Relaxed structures from a DFT study of the etch step (*O)SiF3 + HCl(g) → *OH + SiClF3(g) (HCl breaking the last Si-O back bond; once the site has reacted with 1 HF) on amorphous SiO2 with 4.1 F per nm²

They can include metastable forms, forms that only their symmetry keeps from distorting, and reference structures, such as a clean host or a free molecule. Many lattices were held, and may come from another functional. Learned potentials proposed many of the starting structures, and made any amorphous part.

A slab (1 Cl, 7 F, 8 H, 54 O and 29 Si atoms), relaxed in r2SCAN+rVV10 with the first 34 atoms held:
99
Lattice="12.0481 0 0 -0.1842 12.0409 0 0 0 25" pbc="T T F"
H 6.495 8.504 6
H 1.397 2.37 6.221
H 5.891 4.253 6.189
H 11.44 11.547 6.235
O 0.269 11.591 6.618
O 0.771 2.226 6.933
O 8.161 3.645 7.092
H 10.633 4.226 7.212
Si 6.606 3.958 7.436
Si 6.571 8.685 7.449
Si 0.771 0.764 7.654
O 7.192 10.182 7.744
H 2.94 4.14 7.884
Si 9.444 3.98 8.027
O 5.941 2.668 8.148
O 7.549 7.546 8.092
O 5.076 8.57 8.086
O 2.237 0.405 8.21
O 6.488 5.182 8.481
O 9.145 0.083 8.704
O 11.695 0.874 8.784
O 9.067 5.368 8.81
O 3.884 10.753 8.875
O 9.703 2.679 8.951
Si 7.654 6.183 8.968
Si 7.948 10.878 9.001
Si 3.326 0.06 9.347
Si 10.2 1.178 9.301
Si 4.285 9.267 9.312
O 8.806 9.659 9.647
O 2.968 8.441 9.835
O 6.863 11.426 10.101
O 5.329 9.28 10.562
O 2.308 11.819 10.685
Si 3.016 4.295 9.33
O 2.997 5.889 9.477
O 4.471 1.165 9.662
Si 5.36 2.517 9.66
O 4.389 3.753 9.991
O 1.815 3.564 10.143
O 7.284 6.452 10.505
Si 2.838 7.026 10.583
O 6.549 2.622 10.776
O 10.356 1.11 10.904
Si 9.174 9.457 11.224
O 1.386 6.79 11.282
O 10.653 9.994 11.529
O 11.746 3.298 11.553
O 4.115 7.04 11.594
Si 1.32 3.307 11.666
O 9.007 7.929 11.68
Si 7.114 11.5 11.711
O 9.064 3.217 11.761
Si 10.475 2.378 11.908
Si 4.989 8.386 11.924
O 7.993 0.877 12.037
Si 7.63 2.446 11.962
Si 7.669 7.046 11.958
Si 1.993 0.27 12.138
O 8.134 10.333 12.099
O 1.942 1.904 12.222
O 0.316 11.774 12.364
O 6.416 7.924 12.523
O 1.737 4.573 12.621
Si 1.184 6.107 12.748
O 5.866 11.418 12.75
H 8.639 5.238 12.83
Si 11.393 10.583 12.836
O 4.046 9.27 12.894
O 7.963 5.892 13.041
O 2.747 11.603 13.253
O 10.715 1.86 13.409
O 11.732 6.057 13.409
O 0.18 9.333 13.433
O 7.147 2.84 13.459
O 1.942 7.188 13.708
O 10.341 11.274 13.879
Si 3.374 10.281 13.966
Si 1.151 8.456 14.393
F 8.801 8.537 14.45
Si 5.89 11.451 14.393
Si 10.268 0.725 14.463
Si 7.391 1.963 14.807
O 8.747 1.088 14.862
O 2.293 9.486 14.881
F 7.116 10.613 14.907
O 4.539 10.8 14.95
O 6.178 0.915 14.953
Si 11.478 6.332 15.012
O 9.908 6.384 15.326
O 0.162 7.723 15.461
Si 8.799 7.504 15.637
F 11.151 0.873 15.752
F 0.054 5.126 15.802
F 7.378 6.877 15.774
F 7.375 2.975 16.011
F 9.147 8.297 16.94
H 8.197 4.339 17.429
Cl 8.722 5.139 18.281

A slab (1 Cl, 7 F, 8 H, 54 O and 29 Si atoms), relaxed in r2SCAN+rVV10 with the first 34 atoms held:
99
Lattice="12.0481 0 0 -0.1842 12.0409 0 0 0 25" pbc="T T F"
H 6.495 8.504 6
H 1.397 2.37 6.221
H 5.891 4.253 6.189
H 11.44 11.547 6.235
O 0.269 11.591 6.618
O 0.771 2.226 6.933
O 8.161 3.645 7.092
H 10.633 4.226 7.212
Si 6.606 3.958 7.436
Si 6.571 8.685 7.449
Si 0.771 0.764 7.654
O 7.192 10.182 7.744
H 2.94 4.14 7.884
Si 9.444 3.98 8.027
O 5.941 2.668 8.148
O 7.549 7.546 8.092
O 5.076 8.57 8.086
O 2.237 0.405 8.21
O 6.488 5.182 8.481
O 9.145 0.083 8.704
O 11.695 0.874 8.784
O 9.067 5.368 8.81
O 3.884 10.753 8.875
O 9.703 2.679 8.951
Si 7.654 6.183 8.968
Si 7.948 10.878 9.001
Si 3.326 0.06 9.347
Si 10.2 1.178 9.301
Si 4.285 9.267 9.312
O 8.806 9.659 9.647
O 2.968 8.441 9.835
O 6.863 11.426 10.101
O 5.329 9.28 10.562
O 2.308 11.819 10.685
Si 3.016 4.3 9.33
O 3.018 5.895 9.465
O 4.473 1.163 9.659
Si 5.358 2.515 9.659
O 4.386 3.749 9.991
O 1.809 3.591 10.15
O 7.299 6.452 10.51
Si 2.844 7.024 10.579
O 6.543 2.618 10.779
O 10.341 1.115 10.905
Si 9.17 9.474 11.228
O 1.392 6.785 11.266
O 11.736 3.292 11.547
O 10.648 10.015 11.513
O 4.121 7.039 11.592
Si 1.309 3.32 11.672
O 8.998 7.955 11.727
Si 7.101 11.504 11.709
O 9.048 3.224 11.762
Si 10.464 2.381 11.912
Si 4.981 8.39 11.927
O 7.989 0.873 12.041
Si 7.619 2.438 11.969
Si 7.664 7.059 11.957
Si 1.99 0.284 12.133
O 8.12 10.337 12.103
O 1.953 1.92 12.214
O 0.3 11.816 12.337
O 6.411 7.921 12.53
O 1.701 4.585 12.637
H 8.489 5.113 12.671
Si 1.154 6.126 12.74
O 5.837 11.432 12.725
Si 11.4 10.609 12.814
O 4.036 9.269 12.894
O 8.001 5.875 13.019
O 11.682 6.121 13.325
O 2.726 11.6 13.253
O 10.693 1.87 13.415
O 0.219 9.37 13.377
O 7.145 2.84 13.464
O 1.922 7.195 13.702
O 10.34 11.285 13.855
Si 3.357 10.279 13.967
H 9.018 6.497 14.364
Si 1.133 8.469 14.377
Si 5.87 11.458 14.37
Si 10.256 0.723 14.464
Si 7.385 1.963 14.822
F 7.115 10.611 14.831
O 6.167 0.913 14.941
O 8.733 1.073 14.864
Si 11.223 6.527 14.861
O 9.685 6.946 14.918
O 2.284 9.482 14.887
O 4.531 10.799 14.941
O 0.096 7.765 15.406
F 11.145 0.867 15.75
F 11.522 5.272 15.767
F 7.303 8.022 15.843
F 7.365 2.967 16.019
F 9.372 9.569 16.079
Si 8.26 8.767 16.838
F 7.388 9.809 17.625
Cl 9.083 7.489 18.139

A slab (1 Cl, 7 F, 8 H, 54 O and 29 Si atoms), relaxed in r2SCAN+rVV10 with the first 34 atoms held:
99
Lattice="12.0481 0 0 -0.1842 12.0409 0 0 0 25" pbc="T T F"
H 6.495 8.504 6
H 1.397 2.37 6.221
H 5.891 4.253 6.189
H 11.44 11.547 6.235
O 0.269 11.591 6.618
O 0.771 2.226 6.933
O 8.161 3.645 7.092
H 10.633 4.226 7.212
Si 6.606 3.958 7.436
Si 6.571 8.685 7.449
Si 0.771 0.764 7.654
O 7.192 10.182 7.744
H 2.94 4.14 7.884
Si 9.444 3.98 8.027
O 5.941 2.668 8.148
O 7.549 7.546 8.092
O 5.076 8.57 8.086
O 2.237 0.405 8.21
O 6.488 5.182 8.481
O 9.145 0.083 8.704
O 11.695 0.874 8.784
O 9.067 5.368 8.81
O 3.884 10.753 8.875
O 9.703 2.679 8.951
Si 7.654 6.183 8.968
Si 7.948 10.878 9.001
Si 3.326 0.06 9.347
Si 10.2 1.178 9.301
Si 4.285 9.267 9.312
O 8.806 9.659 9.647
O 2.968 8.441 9.835
O 6.863 11.426 10.101
O 5.329 9.28 10.562
O 2.308 11.819 10.685
Si 3.016 4.294 9.33
O 2.997 5.888 9.477
O 4.471 1.165 9.662
Si 5.361 2.517 9.661
O 4.389 3.752 9.991
O 1.815 3.563 10.142
O 7.281 6.453 10.504
Si 2.839 7.026 10.582
O 6.547 2.621 10.78
O 10.354 1.107 10.904
Si 9.175 9.458 11.223
O 1.386 6.792 11.281
O 10.655 9.993 11.529
O 11.743 3.295 11.552
O 4.116 7.04 11.594
Si 1.317 3.305 11.665
O 9.007 7.928 11.674
Si 7.114 11.498 11.711
O 9.063 3.214 11.762
Si 10.473 2.375 11.908
Si 4.99 8.386 11.925
O 7.989 0.875 12.042
Si 7.628 2.446 11.966
Si 7.67 7.047 11.955
Si 1.992 0.269 12.138
O 8.137 10.333 12.099
O 1.941 1.903 12.222
O 0.316 11.773 12.365
O 6.418 7.924 12.523
O 1.733 4.573 12.62
Si 1.182 6.107 12.745
O 5.866 11.41 12.749
H 8.647 5.241 12.822
Si 11.394 10.582 12.838
O 4.046 9.267 12.896
O 7.967 5.89 13.035
O 2.745 11.599 13.253
O 10.712 1.858 13.409
O 11.729 6.059 13.403
O 0.181 9.332 13.434
O 7.153 2.84 13.467
O 1.942 7.185 13.707
O 10.344 11.272 13.883
Si 3.373 10.279 13.967
Si 1.152 8.453 14.393
F 8.823 8.547 14.43
Si 5.89 11.444 14.393
Si 10.27 0.724 14.466
Si 7.393 1.958 14.812
O 8.75 1.084 14.87
O 2.293 9.483 14.882
F 7.114 10.603 14.908
O 6.181 0.909 14.951
Si 11.473 6.331 15.006
O 4.537 10.798 14.951
O 9.903 6.389 15.319
O 0.162 7.718 15.459
Si 8.798 7.516 15.618
F 7.369 6.902 15.737
F 11.159 0.878 15.752
F 0.042 5.119 15.794
F 7.369 2.963 16.022
F 9.138 8.308 16.924
H 8.074 4.389 17.445
Cl 8.675 5.178 18.257

A slab (1 Cl, 7 F, 8 H, 54 O and 29 Si atoms), relaxed in r2SCAN+rVV10 with the first 34 atoms held:
99
Lattice="12.0481 0 0 -0.1842 12.0409 0 0 0 25" pbc="T T F"
H 6.495 8.504 6
H 1.397 2.37 6.221
H 5.891 4.253 6.189
H 11.44 11.547 6.235
O 0.269 11.591 6.618
O 0.771 2.226 6.933
O 8.161 3.645 7.092
H 10.633 4.226 7.212
Si 6.606 3.958 7.436
Si 6.571 8.685 7.449
Si 0.771 0.764 7.654
O 7.192 10.182 7.744
H 2.94 4.14 7.884
Si 9.444 3.98 8.027
O 5.941 2.668 8.148
O 7.549 7.546 8.092
O 5.076 8.57 8.086
O 2.237 0.405 8.21
O 6.488 5.182 8.481
O 9.145 0.083 8.704
O 11.695 0.874 8.784
O 9.067 5.368 8.81
O 3.884 10.753 8.875
O 9.703 2.679 8.951
Si 7.654 6.183 8.968
Si 7.948 10.878 9.001
Si 3.326 0.06 9.347
Si 10.2 1.178 9.301
Si 4.285 9.267 9.312
O 8.806 9.659 9.647
O 2.968 8.441 9.835
O 6.863 11.426 10.101
O 5.329 9.28 10.562
O 2.308 11.819 10.685
Si 3.015 4.294 9.33
O 2.996 5.888 9.474
O 4.471 1.165 9.661
Si 5.36 2.517 9.66
O 4.388 3.751 9.991
O 1.812 3.564 10.141
O 7.292 6.455 10.506
Si 2.838 7.026 10.58
O 6.548 2.622 10.777
O 10.354 1.11 10.904
Si 9.172 9.461 11.225
O 1.384 6.793 11.277
O 10.651 9.999 11.527
O 11.743 3.297 11.555
O 4.113 7.039 11.593
Si 1.317 3.307 11.665
O 9.006 7.936 11.696
Si 7.111 11.501 11.712
O 9.061 3.217 11.764
Si 10.472 2.377 11.911
Si 4.987 8.385 11.923
O 7.991 0.876 12.035
Si 7.625 2.445 11.966
Si 7.67 7.046 11.961
Si 1.992 0.272 12.137
O 8.131 10.334 12.102
O 1.943 1.906 12.22
O 0.313 11.78 12.362
O 6.412 7.918 12.522
O 1.736 4.575 12.617
Si 1.181 6.108 12.742
O 5.861 11.418 12.747
H 8.597 5.192 12.791
Si 11.393 10.589 12.834
O 4.043 9.267 12.895
O 7.967 5.881 13.035
O 2.742 11.6 13.252
O 10.712 1.856 13.41
O 11.729 6.061 13.399
O 0.18 9.337 13.428
O 7.145 2.841 13.461
O 1.939 7.188 13.704
O 10.342 11.271 13.884
Si 3.372 10.28 13.965
Si 1.147 8.455 14.388
Si 5.886 11.456 14.392
Si 10.258 0.724 14.465
F 8.514 8.322 14.517
Si 7.386 1.971 14.818
O 6.171 0.919 14.949
O 8.736 1.079 14.854
O 2.29 9.484 14.88
F 7.112 10.615 14.904
O 4.535 10.801 14.948
Si 11.5 6.312 15.011
O 9.931 6.308 15.341
O 0.151 7.721 15.451
Si 8.697 7.27 15.666
F 11.138 0.876 15.758
F 0.124 5.108 15.762
F 7.39 6.453 15.893
F 7.379 2.971 16.02
F 8.978 8.095 16.978
H 10.491 7.499 18.576
Cl 11.246 6.469 18.667

A slab (1 Cl, 7 F, 8 H, 54 O and 29 Si atoms), relaxed in r2SCAN+rVV10 with the first 34 atoms held:
99
Lattice="12.0481 0 0 -0.1842 12.0409 0 0 0 25" pbc="T T F"
H 6.495 8.504 6
H 1.397 2.37 6.221
H 5.891 4.253 6.189
H 11.44 11.547 6.235
O 0.269 11.591 6.618
O 0.771 2.226 6.933
O 8.161 3.645 7.092
H 10.633 4.226 7.212
Si 6.606 3.958 7.436
Si 6.571 8.685 7.449
Si 0.771 0.764 7.654
O 7.192 10.182 7.744
H 2.94 4.14 7.884
Si 9.444 3.98 8.027
O 5.941 2.668 8.148
O 7.549 7.546 8.092
O 5.076 8.57 8.086
O 2.237 0.405 8.21
O 6.488 5.182 8.481
O 9.145 0.083 8.704
O 11.695 0.874 8.784
O 9.067 5.368 8.81
O 3.884 10.753 8.875
O 9.703 2.679 8.951
Si 7.654 6.183 8.968
Si 7.948 10.878 9.001
Si 3.326 0.06 9.347
Si 10.2 1.178 9.301
Si 4.285 9.267 9.312
O 8.806 9.659 9.647
O 2.968 8.441 9.835
O 6.863 11.426 10.101
O 5.329 9.28 10.562
O 2.308 11.819 10.685
Si 3.014 4.3 9.331
O 2.999 5.894 9.474
O 4.47 1.166 9.662
Si 5.359 2.517 9.661
O 4.386 3.752 9.99
O 1.811 3.587 10.155
O 7.289 6.485 10.494
Si 2.834 7.028 10.582
O 6.541 2.621 10.784
O 10.349 1.105 10.904
Si 9.169 9.455 11.228
O 1.378 6.797 11.275
O 11.729 3.296 11.541
O 10.653 9.989 11.522
O 4.107 7.04 11.597
Si 1.301 3.321 11.671
O 8.992 7.942 11.746
Si 7.112 11.502 11.709
O 9.054 3.214 11.769
Si 10.465 2.373 11.908
Si 4.982 8.387 11.923
O 7.993 0.875 12.035
Si 7.62 2.442 11.973
Si 7.654 7.035 11.968
Si 1.996 0.283 12.135
O 8.136 10.339 12.102
O 1.938 1.919 12.22
O 0.317 11.788 12.351
O 6.404 7.919 12.524
O 1.676 4.589 12.642
H 8.58 5.168 12.743
Si 1.15 6.135 12.747
O 5.864 11.419 12.744
Si 11.405 10.589 12.818
O 4.035 9.279 12.882
O 7.917 5.823 12.991
O 2.749 11.62 13.256
O 10.72 1.852 13.405
O 11.682 6.154 13.375
O 0.207 9.345 13.405
O 7.143 2.821 13.474
O 1.94 7.194 13.705
O 10.352 11.263 13.872
Si 3.383 10.294 13.96
Si 1.167 8.474 14.384
Si 5.91 11.433 14.389
Si 10.277 0.716 14.46
Si 7.403 1.952 14.827
O 8.759 1.07 14.863
Si 11.323 6.501 14.942
O 2.305 9.501 14.881
F 7.141 10.577 14.865
O 4.555 10.79 14.945
O 6.202 0.887 14.97
O 9.761 6.834 15.085
F 7.29 7.611 15.23
O 0.17 7.764 15.456
F 11.171 0.865 15.743
F 11.662 5.218 15.785
F 7.394 2.955 16.028
Si 8.594 7.353 16.051
F 9.001 8.695 16.745
F 8.27 6.278 17.148
Cl 11.116 6.871 18.606
H 10.146 6.093 18.909

A slab (1 Cl, 7 F, 8 H, 54 O and 29 Si atoms), relaxed in r2SCAN+rVV10 with the first 34 atoms held:
99
Lattice="12.0481 0 0 -0.1842 12.0409 0 0 0 25" pbc="T T F"
H 6.495 8.504 6
H 1.397 2.37 6.221
H 5.891 4.253 6.189
H 11.44 11.547 6.235
O 0.269 11.591 6.618
O 0.771 2.226 6.933
O 8.161 3.645 7.092
H 10.633 4.226 7.212
Si 6.606 3.958 7.436
Si 6.571 8.685 7.449
Si 0.771 0.764 7.654
O 7.192 10.182 7.744
H 2.94 4.14 7.884
Si 9.444 3.98 8.027
O 5.941 2.668 8.148
O 7.549 7.546 8.092
O 5.076 8.57 8.086
O 2.237 0.405 8.21
O 6.488 5.182 8.481
O 9.145 0.083 8.704
O 11.695 0.874 8.784
O 9.067 5.368 8.81
O 3.884 10.753 8.875
O 9.703 2.679 8.951
Si 7.654 6.183 8.968
Si 7.948 10.878 9.001
Si 3.326 0.06 9.347
Si 10.2 1.178 9.301
Si 4.285 9.267 9.312
O 8.806 9.659 9.647
O 2.968 8.441 9.835
O 6.863 11.426 10.101
O 5.329 9.28 10.562
O 2.308 11.819 10.685
Si 3.016 4.294 9.33
O 2.998 5.888 9.477
O 4.471 1.165 9.662
Si 5.36 2.516 9.66
O 4.388 3.751 9.992
O 1.814 3.565 10.143
O 7.282 6.451 10.505
Si 2.84 7.026 10.582
O 6.547 2.622 10.777
O 10.354 1.108 10.904
Si 9.175 9.458 11.224
O 1.387 6.791 11.282
O 10.654 9.996 11.531
O 11.744 3.295 11.553
O 4.116 7.041 11.594
Si 1.317 3.306 11.666
O 9.008 7.928 11.674
Si 7.114 11.498 11.711
O 9.062 3.215 11.762
Si 10.473 2.376 11.909
Si 4.99 8.386 11.925
O 7.988 0.876 12.039
Si 7.628 2.446 11.964
Si 7.67 7.047 11.956
Si 1.993 0.27 12.138
O 8.136 10.333 12.099
O 1.942 1.904 12.222
O 0.316 11.775 12.364
O 6.418 7.925 12.522
O 1.733 4.573 12.621
Si 1.183 6.107 12.747
H 8.64 5.239 12.833
Si 11.395 10.583 12.838
O 5.867 11.411 12.751
O 4.046 9.267 12.896
O 7.964 5.895 13.042
O 2.746 11.601 13.253
O 10.713 1.858 13.41
O 11.73 6.06 13.406
O 0.183 9.332 13.432
O 7.149 2.84 13.463
O 1.943 7.186 13.707
O 10.349 11.273 13.888
Si 3.374 10.28 13.966
Si 1.153 8.454 14.392
F 8.821 8.55 14.43
Si 5.889 11.446 14.395
Si 10.268 0.725 14.467
Si 7.391 1.959 14.808
O 8.743 1.078 14.861
O 2.294 9.484 14.882
F 7.111 10.606 14.914
O 6.177 0.912 14.951
Si 11.474 6.333 15.009
O 4.536 10.799 14.951
O 9.905 6.394 15.326
O 0.164 7.721 15.46
Si 8.805 7.527 15.625
F 11.146 0.888 15.759
F 0.042 5.123 15.799
F 7.376 6.92 15.761
F 7.379 2.964 16.017
F 9.162 8.325 16.922
H 8.053 4.396 17.468
Cl 8.617 5.204 18.288
